Relaxed point defects in BaTi3O7 (C2/c)

Each is one defect in a periodic cell, named by the atoms that it adds and removes. Nearby atoms may have rearranged, and its site needn't be the most stable one. Unless it was free, the lattice is the bulk crystal's, which may come from another functional.

One interstitial H atom (Ba8HO56Ti24, charge +1), loosely relaxed in r2SCAN:
89
Lattice="-8.19 2.9211 0.0001 0.2965 2.9211 11.2475 0 11.6843 0" pbc="T T T"
O -6.082 5.881 0.018
O -6.027 11.697 0.033
O -2.08 11.655 0.027
Ti -4.222 8.704 0.124
Ti -3.949 11.741 0.091
O -3.869 4.347 1.227
O -8.148 7.231 1.229
O -3.877 10.199 1.246
O -8.144 13.047 1.233
O -4.309 7.243 1.302
O -4.297 13.137 1.307
Ti -1.896 4.255 1.374
Ti -1.878 10.107 1.408
Ba -0.128 1.33 1.619
Ti -6.319 7.07 1.611
Ba -0.132 7.17 1.634
Ti -6.304 12.929 1.615
O -1.97 3.025 2.798
O -1.988 5.55 2.79
O -6.104 5.735 2.805
O -6.037 8.66 2.812
O -1.98 8.863 2.82
O -1.979 11.388 2.809
O -6.094 11.592 2.814
O -6.044 14.501 2.813
Ti -5.836 4.157 4.025
Ba -3.83 7.186 4.027
Ti -5.845 9.996 4.034
Ba -3.825 13.031 4.015
Ti -2.059 4.306 4.202
Ti -2.066 10.128 4.237
O -7.811 4.341 4.335
O -3.987 4.307 4.376
O -0.081 4.363 4.363
O -7.814 10.195 4.35
O -3.991 10.161 4.392
O -0.086 10.194 4.38
O -1.842 2.88 5.621
O -1.865 5.811 5.593
Ti 0.016 5.834 5.648
Ti -7.893 5.856 5.571
O -6.022 5.874 5.629
O -6.049 8.801 5.601
Ti -7.913 11.692 5.61
O -1.857 11.673 5.609
Ti 0.036 11.672 5.634
O -6.04 14.636 5.603
O -1.845 8.732 5.654
O -6.028 11.719 5.665
O -7.81 7.321 6.859
O -0.081 7.336 6.906
O -3.904 7.374 6.865
O -7.805 13.179 6.878
O -3.892 13.207 6.908
O -0.052 13.181 6.889
Ti -5.836 7.397 7.022
Ti -5.833 13.238 7.025
Ti -2.01 13.373 7.121
Ba -4.076 4.504 7.237
Ti -2.056 7.524 7.219
Ba -4.085 10.331 7.236
O -1.877 2.979 8.42
O -1.808 5.924 8.432
O -5.92 6.135 8.435
O -5.932 8.664 8.433
O -1.861 8.867 8.435
O -1.843 11.798 8.459
O -5.908 11.985 8.464
O -5.915 14.504 8.453
H -3.416 13.12 9.171
Ti -1.613 4.584 9.636
Ba -7.777 10.343 9.623
Ti -1.635 10.447 9.646
Ba -7.782 16.201 9.611
Ti -6.029 7.416 9.843
Ti -6.068 13.263 9.857
O -3.581 4.388 9.982
O 0.246 4.447 9.997
O -4.028 7.326 9.982
O -3.593 10.273 9.984
O 0.25 10.32 10.012
O -3.968 13.173 9.968
O -1.806 5.804 11.206
O -5.812 5.864 11.225
Ti -3.945 5.861 11.23
Ti -3.663 8.735 11.206
O -1.79 8.733 11.245
O -1.825 11.642 11.238
O -5.779 11.75 11.234

One interstitial H atom (Ba8HO56Ti24, charge -1), loosely relaxed in r2SCAN:
89
Lattice="-8.19 2.9211 0.0001 0.2965 2.9211 11.2475 0 11.6843 0" pbc="T T T"
Ti -4.24 2.921 0.021
O -2.083 5.835 0.02
O -6.078 8.807 0.044
Ti -4.104 8.759 0.166
O 0.02 4.318 1.219
O -3.874 4.362 1.222
O -4.386 7.145 1.282
O 0.029 10.136 1.277
O -3.919 10.399 1.277
O -4.337 13.145 1.252
Ti -1.912 4.289 1.366
H -3.06 8.582 1.512
Ti -2.008 9.973 1.455
Ba -0.183 1.285 1.618
Ti -6.318 7.075 1.582
Ba -0.082 7.164 1.617
Ti -6.339 12.917 1.578
O -1.989 3.028 2.796
O -1.983 5.558 2.801
O -6.14 5.726 2.791
O -6.028 8.658 2.821
O -2 11.373 2.838
O -6.099 11.582 2.807
O -6.047 14.51 2.818
O -1.807 8.849 2.967
Ti -5.861 4.173 4.013
Ba -3.81 7.202 4.005
Ti -5.826 10.011 4.036
Ba -3.855 13.025 3.986
Ti -2.07 4.281 4.208
O -7.826 4.341 4.349
O -7.815 10.19 4.347
Ti -2.02 10.191 4.281
O -3.998 4.317 4.375
O -0.089 4.36 4.362
O -3.98 10.141 4.398
O -0.041 10.225 4.421
O -1.837 2.884 5.624
O -1.865 5.82 5.593
Ti 0.02 5.836 5.638
Ti -7.919 5.854 5.587
O -6.031 5.876 5.615
O -6.053 8.797 5.595
Ti -7.898 11.689 5.608
O -6.026 11.694 5.639
O -1.836 11.682 5.62
O -6.053 14.652 5.62
O -1.832 8.742 5.698
Ti 0.079 11.682 5.691
O -3.906 7.361 6.849
O -3.897 13.203 6.845
O -7.815 7.327 6.857
O -0.064 7.325 6.906
O -7.79 13.161 6.905
O -0.054 13.202 6.914
Ti -5.837 7.393 7.018
Ti -5.821 13.234 7.08
Ba -4.073 4.491 7.23
Ti -2.046 7.514 7.207
Ti -2.047 13.34 7.198
Ba -4.072 10.332 7.256
O -1.876 3.003 8.414
O -1.791 5.922 8.424
O -5.932 6.123 8.416
O -5.928 8.655 8.418
O -1.864 8.831 8.444
O -1.79 11.748 8.361
O -5.893 11.942 8.452
O -5.888 14.474 8.458
Ti -1.611 4.58 9.639
Ba -7.772 10.332 9.621
Ti -1.57 10.439 9.618
Ba -7.778 16.154 9.66
O -3.599 4.465 9.931
Ti -6.027 7.396 9.852
Ti -5.95 13.184 9.931
O 0.24 4.445 9.985
O -4.048 7.331 9.972
O -3.541 10.291 9.997
O -4.003 13.146 10.028
O -7.917 13.156 9.99
O -1.684 11.781 11.033
O -1.81 5.819 11.209
O -5.838 5.886 11.221
Ti -3.68 8.75 11.167
O -5.833 8.797 11.219
O -5.827 14.648 11.246
Ti -3.64 14.62 11.17
O -1.79 14.622 11.219
